Relaxed surfaces of CdHgMg2S4 (P-4m2)

Miller indices refer to the conventional cell with roughly a = 4.1 Å, c = 11.5 Å. A slab's termination, or an adsorbate's site, needn't be the most stable one. Unless it was free, the lattice is the bulk crystal's, which may come from another functional.

A (001) slab (2 Cd, 2 Hg, 4 Mg and 8 S atoms), relaxed in r2SCAN+rVV10:
16
Lattice="5.7842 0 0 0 5.7842 0 0 0 25.7791" pbc="T T F"
Hg 0 0 8.409
S 1.635 1.635 8.646
S 4.149 4.149 8.646
Mg 2.892 0 10.03
Mg 0 2.892 10.03
S 4.371 1.413 11.393
S 1.413 4.371 11.393
Cd 2.892 2.892 12.821
Cd 0 0 12.958
S 1.479 1.479 14.386
S 4.305 4.305 14.386
Mg 2.892 0 15.749
Mg 0 2.892 15.749
S 4.527 1.257 17.133
S 1.257 4.527 17.133
Hg 2.892 2.892 17.37

A (001) slab (1 Cd, 1 Hg, 2 Mg and 4 S atoms), relaxed in r2SCAN+rVV10 with the first 4 atoms held:
8
Lattice="4.09 0 0 0 4.09 0 0 0 24.2533" pbc="T T F"
Mg 2.045 2.045 10.049
S 2.045 0 11.392
Cd 0 0 12.89
S 0 2.045 14.387
Hg 0 0 7.089
S 0 2.045 8.649
Mg 2.045 2.045 15.811
S 2.045 0 17.076
